Relaxed structures from a DFT study of NiCp adsorbed on Al/Ni-terminated NiAl(110) precovered with 12.2 Al per nm²

They can include metastable forms and reference structures, such as a clean host or a free molecule. Learned potentials proposed many of the starting structures, and made any amorphous part.

A slab (Al76C5H5Ni57), relaxed in rev-vdW-DF2 with the first 56 atoms held:
143
Lattice="14.112 0 0 -4.704 11.6418 0 0 0 25" pbc="T T F"
Ni 0 0 6
Ni 7.056 0 6
Al 4.704 0.832 6
Al 11.76 0.832 6
Ni 2.352 1.663 6
Ni 9.408 1.663 6
Al 0 2.495 6
Al 7.056 2.495 6
Ni 4.704 3.326 6
Ni 11.76 3.326 6
Al 2.352 4.158 6
Al 9.408 4.158 6
Ni 0 4.989 6
Ni 7.056 4.989 6
Al -2.352 5.821 6
Al 4.704 5.821 6
Ni 2.352 6.652 6
Ni 9.408 6.652 6
Al 0 7.484 6
Al 7.056 7.484 6
Ni -2.352 8.316 6
Ni 4.704 8.316 6
Al 2.352 9.147 6
Al 9.408 9.147 6
Ni 0 9.979 6
Ni 7.056 9.979 6
Al -2.352 10.81 6
Al 4.704 10.81 6
Ni 3.528 0 8.037
Ni 10.584 0 8.037
Al 1.176 0.832 8.037
Al 8.232 0.832 8.037
Ni 5.88 1.663 8.037
Ni 12.936 1.663 8.037
Al 3.528 2.495 8.037
Al 10.584 2.495 8.037
Ni 1.176 3.326 8.037
Ni 8.232 3.326 8.037
Al -1.176 4.158 8.037
Al 5.88 4.158 8.037
Ni 3.528 4.989 8.037
Ni 10.584 4.989 8.037
Al 1.176 5.821 8.037
Al 8.232 5.821 8.037
Ni -1.176 6.652 8.037
Ni 5.88 6.652 8.037
Al 3.528 7.484 8.037
Al 10.584 7.484 8.037
Ni 1.176 8.316 8.037
Ni 8.232 8.316 8.037
Al -1.176 9.147 8.037
Al 5.88 9.147 8.037
Ni -3.528 9.979 8.037
Ni 3.528 9.979 8.037
Al 1.176 10.81 8.037
Al 8.232 10.81 8.037
Ni 14.095 0.013 10.045
Al 4.718 0.842 10.046
Ni 2.371 1.669 10.027
Ni -0.001 5.001 10.003
Ni 2.344 6.616 10.002
Ni -2.357 8.321 10.029
Ni 4.71 8.328 10.033
Ni 0.007 9.98 10.033
Ni 7.053 9.959 10.05
Al -2.348 10.821 10.006
Al 11.743 0.832 10.116
Ni 9.394 1.69 10.072
Al 0.019 2.506 10.091
Al 7.055 2.497 10.119
Ni 4.718 3.343 10.101
Ni 11.755 3.324 10.053
Al 2.351 4.138 10.097
Al 9.407 4.161 10.123
Ni 7.063 4.98 10.101
Al -2.343 5.836 10.092
Al 4.718 5.815 10.071
Ni 9.403 6.633 10.061
Al 0.001 7.486 10.119
Al 7.059 7.475 10.083
Al 2.322 9.119 10.067
Al 9.384 9.138 10.055
Al 4.723 10.831 10.092
Ni 2.364 11.633 10.079
Al 1.197 0.856 12.044
Al -1.144 4.173 12.008
Al 1.177 5.813 12.017
Al 3.496 7.461 11.982
Al 10.594 7.522 12.04
Al -1.166 9.151 12.033
Ni 3.499 9.935 12.02
Ni -3.502 10.025 11.971
Ni -1.199 11.638 11.998
Al 8.206 0.796 12.115
Al 3.521 2.52 12.125
Al 10.594 2.495 12.104
Ni 3.558 4.98 12.114
Ni 5.914 6.646 12.127
Ni 8.216 8.339 12.148
Al 5.843 9.124 12.121
Al 1.186 10.788 12.11
Al 8.221 10.838 12.068
Ni 5.759 1.603 12.162
Ni 13.008 1.682 12.166
Al 5.877 4.171 12.193
Ni 10.627 5.062 12.195
Al 8.232 5.801 12.159
Ni 1.217 3.304 12.335
Ni 8.231 3.326 12.27
Ni -1.181 6.684 12.307
Ni 5.874 11.615 12.276
Ni 1.143 8.347 12.353
Al -2.313 10.759 14.045
Al 6.965 2.314 14.057
Al 9.564 9.237 14.061
Al 4.452 10.795 14.131
Al 4.622 0.716 14.16
Al 11.628 1.176 14.197
Ni 9.305 1.613 14.159
Al 9.572 4.004 14.169
Al 4.465 6.293 14.161
Al 7.014 7.353 14.25
Al 2.874 8.687 14.246
Al -0.352 3.051 14.322
Al 2.262 4.68 14.252
Al -1.989 5.261 14.32
Al 0.502 6.832 14.389
Al -2.006 7.978 14.45
Al -0.069 0.296 14.531
Al 2.178 1.934 14.549
Al 9.651 6.635 14.525
Al 0.236 9.621 14.522
Al 7.052 10.077 14.559
C 8.105 1.609 16.068
C 7.055 2.654 16.147
C 9.375 2.256 16.239
H 7.908 0.565 16.31
C 9.109 3.689 16.406
C 7.72 3.892 16.377
H 6.031 2.455 16.468
H 7.222 4.857 16.474
H 10.253 1.771 16.661
H 9.836 4.403 16.791

A slab (Al76C5H5Ni57), relaxed in rev-vdW-DF2 with the first 56 atoms held:
143
Lattice="14.112 0 0 -4.704 11.6418 0 0 0 25" pbc="T T F"
Ni 0 0 6
Ni 7.056 0 6
Al 4.704 0.832 6
Al 11.76 0.832 6
Ni 2.352 1.663 6
Ni 9.408 1.663 6
Al 0 2.495 6
Al 7.056 2.495 6
Ni 4.704 3.326 6
Ni 11.76 3.326 6
Al 2.352 4.158 6
Al 9.408 4.158 6
Ni 0 4.989 6
Ni 7.056 4.989 6
Al -2.352 5.821 6
Al 4.704 5.821 6
Ni 2.352 6.652 6
Ni 9.408 6.652 6
Al 0 7.484 6
Al 7.056 7.484 6
Ni -2.352 8.316 6
Ni 4.704 8.316 6
Al 2.352 9.147 6
Al 9.408 9.147 6
Ni 0 9.979 6
Ni 7.056 9.979 6
Al -2.352 10.81 6
Al 4.704 10.81 6
Ni 3.528 0 8.037
Ni 10.584 0 8.037
Al 1.176 0.832 8.037
Al 8.232 0.832 8.037
Ni 5.88 1.663 8.037
Ni 12.936 1.663 8.037
Al 3.528 2.495 8.037
Al 10.584 2.495 8.037
Ni 1.176 3.326 8.037
Ni 8.232 3.326 8.037
Al -1.176 4.158 8.037
Al 5.88 4.158 8.037
Ni 3.528 4.989 8.037
Ni 10.584 4.989 8.037
Al 1.176 5.821 8.037
Al 8.232 5.821 8.037
Ni -1.176 6.652 8.037
Ni 5.88 6.652 8.037
Al 3.528 7.484 8.037
Al 10.584 7.484 8.037
Ni 1.176 8.316 8.037
Ni 8.232 8.316 8.037
Al -1.176 9.147 8.037
Al 5.88 9.147 8.037
Ni -3.528 9.979 8.037
Ni 3.528 9.979 8.037
Al 1.176 10.81 8.037
Al 8.232 10.81 8.037
Ni 0.003 -0.001 10.035
Ni 2.348 1.65 10.022
Ni 11.76 3.336 10.004
Ni -0.013 4.985 10.005
Ni -2.347 8.319 10.031
Al 9.4 9.136 10.042
Al -2.34 10.809 10.024
Al 4.739 0.837 10.083
Al 11.763 0.838 10.106
Ni 9.382 1.66 10.06
Al -0.006 2.486 10.107
Al 7.048 2.482 10.122
Ni 4.718 3.331 10.053
Al 2.336 4.139 10.064
Al 9.404 4.161 10.101
Ni 7.068 4.974 10.086
Al -2.352 5.834 10.104
Al 4.714 5.825 10.075
Ni 2.37 6.64 10.057
Ni 9.4 6.636 10.069
Al 0.001 7.482 10.108
Al 7.062 7.485 10.063
Ni 4.7 8.314 10.079
Al 2.338 9.122 10.093
Ni 0.024 9.988 10.066
Ni 7.055 9.982 10.052
Al 4.724 10.824 10.093
Ni 2.38 11.621 10.067
Al 1.171 0.842 12.048
Al 3.5 2.476 12.003
Al 10.599 2.506 11.999
Al -1.183 4.152 12.003
Al 1.153 5.804 12.007
Ni -3.518 9.99 12.003
Ni -1.19 11.606 12.027
Al 5.847 4.184 12.105
Ni 3.492 4.981 12.06
Ni 5.938 6.705 12.106
Al 10.599 7.486 12.054
Ni 8.251 8.339 12.099
Al -1.182 9.137 12.051
Al 5.875 9.151 12.129
Ni 3.523 9.969 12.057
Al 8.24 10.821 12.055
Ni 10.612 0.005 12.234
Al 8.219 0.847 12.178
Ni 1.173 3.304 12.239
Ni 8.206 3.317 12.21
Ni 10.576 5.027 12.211
Al 8.225 5.797 12.15
Al 3.533 7.449 12.156
Al 1.205 10.839 12.17
Ni 12.94 1.644 12.316
Ni 5.84 1.662 12.286
Ni -1.172 6.661 12.303
Ni 1.141 8.336 12.258
Ni 4.366 3.346 14.011
Al 4.897 5.738 14.126
Al 9.539 9.186 14.092
Al 4.57 10.766 14.147
Al -2.398 10.878 14.09
Al 6.854 2.802 14.221
Al 9.633 3.714 14.189
Al 2.276 4.746 14.245
Al 7.049 7.431 14.223
Al 2.576 9.042 14.192
Al 4.663 0.848 14.268
Al 11.245 1.382 14.341
Al -0.313 3.122 14.34
Al -2.011 5.223 14.317
Al 2.185 2.053 14.432
Al 0.53 6.882 14.362
Al 13.852 0.405 14.464
Al -2.057 7.916 14.453
Al 0.034 9.655 14.518
Al 9.622 6.425 14.559
Al 7.078 10.174 14.569
H 2.134 11.54 16.05
C 7.163 2.118 16.234
C 6.424 0.877 16.288
H 8.254 2.136 16.31
C 5.16 1.144 16.837
C 6.3 3.124 16.832
H 6.565 4.171 16.972
H 4.394 0.4 17.057
C 5.088 2.534 17.157
H 4.217 3.045 17.562

A slab (Al76C5H5Ni57), relaxed in rev-vdW-DF2 with the first 56 atoms held:
143
Lattice="14.112 0 0 -4.704 11.6418 0 0 0 25" pbc="T T F"
Ni 0 0 6
Ni 7.056 0 6
Al 4.704 0.832 6
Al 11.76 0.832 6
Ni 2.352 1.663 6
Ni 9.408 1.663 6
Al 0 2.495 6
Al 7.056 2.495 6
Ni 4.704 3.326 6
Ni 11.76 3.326 6
Al 2.352 4.158 6
Al 9.408 4.158 6
Ni 0 4.989 6
Ni 7.056 4.989 6
Al -2.352 5.821 6
Al 4.704 5.821 6
Ni 2.352 6.652 6
Ni 9.408 6.652 6
Al 0 7.484 6
Al 7.056 7.484 6
Ni -2.352 8.316 6
Ni 4.704 8.316 6
Al 2.352 9.147 6
Al 9.408 9.147 6
Ni 0 9.979 6
Ni 7.056 9.979 6
Al -2.352 10.81 6
Al 4.704 10.81 6
Ni 3.528 0 8.037
Ni 10.584 0 8.037
Al 1.176 0.832 8.037
Al 8.232 0.832 8.037
Ni 5.88 1.663 8.037
Ni 12.936 1.663 8.037
Al 3.528 2.495 8.037
Al 10.584 2.495 8.037
Ni 1.176 3.326 8.037
Ni 8.232 3.326 8.037
Al -1.176 4.158 8.037
Al 5.88 4.158 8.037
Ni 3.528 4.989 8.037
Ni 10.584 4.989 8.037
Al 1.176 5.821 8.037
Al 8.232 5.821 8.037
Ni -1.176 6.652 8.037
Ni 5.88 6.652 8.037
Al 3.528 7.484 8.037
Al 10.584 7.484 8.037
Ni 1.176 8.316 8.037
Ni 8.232 8.316 8.037
Al -1.176 9.147 8.037
Al 5.88 9.147 8.037
Ni -3.528 9.979 8.037
Ni 3.528 9.979 8.037
Al 1.176 10.81 8.037
Al 8.232 10.81 8.037
Ni 14.096 0.006 10.036
Ni 2.36 1.67 10.045
Ni 9.409 1.698 10.001
Ni 11.755 3.322 10.014
Ni -0.008 4.975 10.009
Ni -2.347 8.313 10.028
Al 9.409 9.143 10.012
Ni 7.059 9.966 10.034
Al -2.344 10.818 10.023
Ni 2.372 11.61 10.017
Al 4.726 0.842 10.075
Al 11.748 0.826 10.127
Al -0.011 2.482 10.094
Al 7.039 2.495 10.083
Ni 4.716 3.346 10.098
Al 2.358 4.153 10.098
Al 9.41 4.184 10.092
Ni 7.038 4.973 10.121
Al -2.356 5.827 10.117
Al 4.71 5.817 10.137
Ni 2.374 6.649 10.051
Ni 9.399 6.647 10.052
Al -0.003 7.475 10.103
Al 7.039 7.465 10.076
Ni 4.691 8.316 10.096
Al 2.341 9.127 10.091
Ni 0.015 9.981 10.059
Al 4.742 10.829 10.087
Al 1.167 0.828 12.042
Al 8.252 0.847 11.986
Al 10.579 2.495 12.02
Al -1.199 4.157 12.011
Al 1.151 5.811 12.001
Ni 8.283 8.35 12.005
Al -1.187 9.137 12.048
Ni -3.537 9.977 11.977
Ni 3.548 9.995 12.043
Ni -1.184 11.604 12.039
Al 3.513 2.488 12.088
Ni 8.22 3.339 12.094
Al 3.515 7.473 12.143
Al 10.596 7.48 12.054
Al 5.87 9.158 12.124
Al 1.216 10.839 12.124
Al 8.213 10.817 12.052
Ni 5.839 1.688 12.181
Ni 1.147 3.292 12.17
Al 8.227 5.808 12.15
Ni 5.954 6.696 12.248
Ni 1.133 8.343 12.216
Ni 12.937 1.638 12.289
Al 5.89 4.144 12.257
Ni 3.503 4.954 12.255
Ni 10.55 5.027 12.291
Ni -1.182 6.668 12.326
Ni 5.888 11.601 12.443
Al 7.271 2.114 14.142
Al 4.722 5.873 14.118
Al 2.593 9.093 14.141
Al 9.461 9.213 14.058
Al -2.425 10.809 14.062
Al 4.69 0.803 14.172
Ni 4.334 3.278 14.248
Al 9.521 3.674 14.233
Al 2.09 4.615 14.239
Al 7.172 7.621 14.154
Al -0.314 3.084 14.321
Al -2.002 5.215 14.348
Al 0.525 6.944 14.332
Al 4.129 11.268 14.272
Al 11.308 1.508 14.392
Al 2.163 1.918 14.443
Al 13.824 0.36 14.464
Al -2.083 7.944 14.456
Al 6.859 10.333 14.525
Al 9.641 6.432 14.571
Al 0.044 9.738 14.556
H 6.447 4.396 15.953
C 5.383 4.592 16.091
C 4.798 5.934 16.21
H 5.407 6.813 16.436
C 4.412 3.653 16.511
H 4.618 2.614 16.756
C 3.475 5.742 16.762
C 3.244 4.388 16.932
H 2.774 6.547 16.978
H 2.33 3.941 17.322

A slab (Al76C5H5Ni57), relaxed in rev-vdW-DF2 with the first 56 atoms held:
143
Lattice="14.112 0 0 -4.704 11.6418 0 0 0 25" pbc="T T F"
Ni 0 0 6
Ni 7.056 0 6
Al 4.704 0.832 6
Al 11.76 0.832 6
Ni 2.352 1.663 6
Ni 9.408 1.663 6
Al 0 2.495 6
Al 7.056 2.495 6
Ni 4.704 3.326 6
Ni 11.76 3.326 6
Al 2.352 4.158 6
Al 9.408 4.158 6
Ni 0 4.989 6
Ni 7.056 4.989 6
Al -2.352 5.821 6
Al 4.704 5.821 6
Ni 2.352 6.652 6
Ni 9.408 6.652 6
Al 0 7.484 6
Al 7.056 7.484 6
Ni -2.352 8.316 6
Ni 4.704 8.316 6
Al 2.352 9.147 6
Al 9.408 9.147 6
Ni 0 9.979 6
Ni 7.056 9.979 6
Al -2.352 10.81 6
Al 4.704 10.81 6
Ni 3.528 0 8.037
Ni 10.584 0 8.037
Al 1.176 0.832 8.037
Al 8.232 0.832 8.037
Ni 5.88 1.663 8.037
Ni 12.936 1.663 8.037
Al 3.528 2.495 8.037
Al 10.584 2.495 8.037
Ni 1.176 3.326 8.037
Ni 8.232 3.326 8.037
Al -1.176 4.158 8.037
Al 5.88 4.158 8.037
Ni 3.528 4.989 8.037
Ni 10.584 4.989 8.037
Al 1.176 5.821 8.037
Al 8.232 5.821 8.037
Ni -1.176 6.652 8.037
Ni 5.88 6.652 8.037
Al 3.528 7.484 8.037
Al 10.584 7.484 8.037
Ni 1.176 8.316 8.037
Ni 8.232 8.316 8.037
Al -1.176 9.147 8.037
Al 5.88 9.147 8.037
Ni -3.528 9.979 8.037
Ni 3.528 9.979 8.037
Al 1.176 10.81 8.037
Al 8.232 10.81 8.037
Ni 14.109 -0.001 10.025
Ni 2.358 1.663 10.045
Ni 11.762 3.342 9.998
Ni 0.009 4.993 10.015
Ni 2.353 6.627 10.002
Ni -2.334 8.316 10.037
Ni 4.703 8.315 10.044
Al 9.399 9.133 10.028
Ni 0.007 9.994 10.038
Al -2.356 10.807 10.004
Al 11.757 0.836 10.098
Al 4.734 0.85 10.077
Ni 9.37 1.661 10.065
Al -0.008 2.486 10.1
Al 7.044 2.492 10.126
Ni 4.72 3.34 10.098
Al 2.352 4.137 10.089
Al 9.404 4.165 10.094
Ni 7.053 4.97 10.127
Al -2.341 5.839 10.098
Al 4.714 5.808 10.091
Ni 9.407 6.635 10.066
Al 0.015 7.492 10.126
Al 7.061 7.478 10.062
Al 2.326 9.121 10.093
Ni 7.043 9.976 10.053
Al 4.714 10.819 10.103
Ni 2.377 11.626 10.08
Al 1.159 0.839 12.044
Al 10.612 2.497 11.981
Al -1.18 4.165 11.999
Al 1.181 5.823 12.015
Al 3.519 7.438 12.019
Ni -3.527 9.981 11.981
Al 8.236 10.819 12.04
Ni -1.23 11.606 11.974
Al 3.514 2.49 12.093
Ni 3.523 4.939 12.145
Ni 5.961 6.687 12.116
Al 10.61 7.488 12.057
Ni 8.258 8.347 12.071
Al 5.854 9.139 12.129
Al -1.155 9.152 12.057
Ni 3.503 9.939 12.069
Al 1.195 10.823 12.121
Al 8.231 0.835 12.18
Ni 1.149 3.295 12.214
Ni 8.237 3.343 12.204
Al 5.854 4.198 12.23
Ni 10.593 5.031 12.188
Al 8.245 5.807 12.16
Ni 5.915 11.63 12.233
Ni 12.935 1.643 12.308
Ni 5.851 1.654 12.256
Ni -1.152 6.692 12.299
Ni 1.179 8.373 12.408
Al 4.583 0.72 14.092
Al 4.622 6.049 14.121
Al 9.503 9.197 14.076
Al -2.394 10.81 14.058
Al 6.982 2.632 14.152
Ni 4.398 3.318 14.249
Al 9.705 3.715 14.164
Al 2.185 4.644 14.231
Al 7.063 7.454 14.206
Al 4.466 10.815 14.159
Al 11.219 1.37 14.333
Al -0.344 3.102 14.326
Al -1.994 5.269 14.308
Al 2.911 8.631 14.302
Al 13.838 0.385 14.448
Al 0.508 6.84 14.395
Al 2.136 1.975 14.47
Al -2.033 7.984 14.467
Al 0.22 9.652 14.526
Al 7.021 10.204 14.531
Al 9.639 6.46 14.55
C 6.738 2.643 16.24
C 5.275 2.873 16.279
H 4.572 2.087 16.544
H 7.155 1.681 16.563
C 5.071 4.236 16.598
C 7.332 3.903 16.653
H 8.403 4.073 16.764
H 4.107 4.679 16.839
C 6.344 4.853 16.814
H 6.5 5.902 17.061

A slab (Al76C5H5Ni57), relaxed in rev-vdW-DF2 with the first 56 atoms held:
143
Lattice="14.112 0 0 -4.704 11.6418 0 0 0 25" pbc="T T F"
Ni 0 0 6
Ni 7.056 0 6
Al 4.704 0.832 6
Al 11.76 0.832 6
Ni 2.352 1.663 6
Ni 9.408 1.663 6
Al 0 2.495 6
Al 7.056 2.495 6
Ni 4.704 3.326 6
Ni 11.76 3.326 6
Al 2.352 4.158 6
Al 9.408 4.158 6
Ni 0 4.989 6
Ni 7.056 4.989 6
Al -2.352 5.821 6
Al 4.704 5.821 6
Ni 2.352 6.652 6
Ni 9.408 6.652 6
Al 0 7.484 6
Al 7.056 7.484 6
Ni -2.352 8.316 6
Ni 4.704 8.316 6
Al 2.352 9.147 6
Al 9.408 9.147 6
Ni 0 9.979 6
Ni 7.056 9.979 6
Al -2.352 10.81 6
Al 4.704 10.81 6
Ni 3.528 0 8.037
Ni 10.584 0 8.037
Al 1.176 0.832 8.037
Al 8.232 0.832 8.037
Ni 5.88 1.663 8.037
Ni 12.936 1.663 8.037
Al 3.528 2.495 8.037
Al 10.584 2.495 8.037
Ni 1.176 3.326 8.037
Ni 8.232 3.326 8.037
Al -1.176 4.158 8.037
Al 5.88 4.158 8.037
Ni 3.528 4.989 8.037
Ni 10.584 4.989 8.037
Al 1.176 5.821 8.037
Al 8.232 5.821 8.037
Ni -1.176 6.652 8.037
Ni 5.88 6.652 8.037
Al 3.528 7.484 8.037
Al 10.584 7.484 8.037
Ni 1.176 8.316 8.037
Ni 8.232 8.316 8.037
Al -1.176 9.147 8.037
Al 5.88 9.147 8.037
Ni -3.528 9.979 8.037
Ni 3.528 9.979 8.037
Al 1.176 10.81 8.037
Al 8.232 10.81 8.037
Ni 14.11 -0.001 10.03
Ni 2.356 1.663 10.036
Ni 11.761 3.338 9.999
Ni 0.006 4.992 10.013
Ni 2.347 6.636 10.005
Ni -2.337 8.32 10.039
Ni 4.704 8.321 10.041
Al 9.4 9.134 10.039
Ni 0.013 9.994 10.048
Al -2.349 10.811 10.013
Al 11.756 0.835 10.098
Al 4.737 0.85 10.089
Ni 9.367 1.667 10.06
Al -0.007 2.486 10.098
Al 7.035 2.486 10.132
Ni 4.72 3.341 10.096
Al 2.352 4.141 10.086
Al 9.404 4.168 10.089
Ni 7.052 4.969 10.118
Al -2.344 5.838 10.097
Al 4.712 5.812 10.084
Ni 9.406 6.639 10.066
Al 0.007 7.491 10.122
Al 7.062 7.478 10.062
Al 2.326 9.122 10.088
Ni 7.048 9.976 10.054
Al 4.72 10.823 10.095
Ni 2.378 11.615 10.069
Al 1.16 0.838 12.043
Al 10.606 2.5 11.987
Al -1.182 4.162 11.994
Al 1.182 5.815 12.011
Al 3.517 7.449 12.018
Ni -3.514 9.985 11.998
Ni 3.504 9.952 12.049
Al 8.239 10.816 12.044
Ni -1.222 11.616 11.995
Al 3.502 2.494 12.078
Ni 3.539 4.954 12.132
Ni 5.951 6.685 12.104
Al 10.604 7.488 12.059
Ni 8.246 8.34 12.091
Al 5.852 9.138 12.127
Al -1.16 9.15 12.059
Al 1.196 10.832 12.143
Al 8.225 0.832 12.153
Ni 1.149 3.295 12.212
Ni 8.241 3.346 12.181
Al 5.859 4.2 12.227
Ni 10.586 5.03 12.188
Al 8.24 5.809 12.155
Ni 5.917 11.629 12.23
Ni 12.931 1.643 12.289
Ni 5.805 1.654 12.326
Ni -1.163 6.677 12.285
Ni 1.165 8.363 12.354
Al 7.036 2.571 14.121
Al 4.583 6.117 14.127
Al 9.51 9.194 14.089
Al -2.379 10.818 14.081
Al 4.477 10.806 14.142
Al 4.616 0.729 14.211
Ni 4.395 3.302 14.188
Al 9.683 3.728 14.173
Al 2.212 4.647 14.229
Al 7.035 7.431 14.223
Al 11.23 1.371 14.325
Al -0.348 3.106 14.323
Al -2.008 5.261 14.296
Al 2.867 8.669 14.276
Al 13.837 0.389 14.444
Al 2.127 1.975 14.435
Al 0.496 6.824 14.378
Al -2.042 7.966 14.461
Al 0.203 9.61 14.504
Al 7.025 10.193 14.53
Al 9.617 6.443 14.572
H 6.564 4.512 16.14
C 7.103 2.31 16.233
C 6.231 3.475 16.21
H 8.176 2.359 16.425
C 4.913 3.044 16.48
C 6.276 1.187 16.588
H 6.632 0.165 16.705
C 4.963 1.628 16.735
H 4.08 3.702 16.719
H 4.114 1.016 17.041
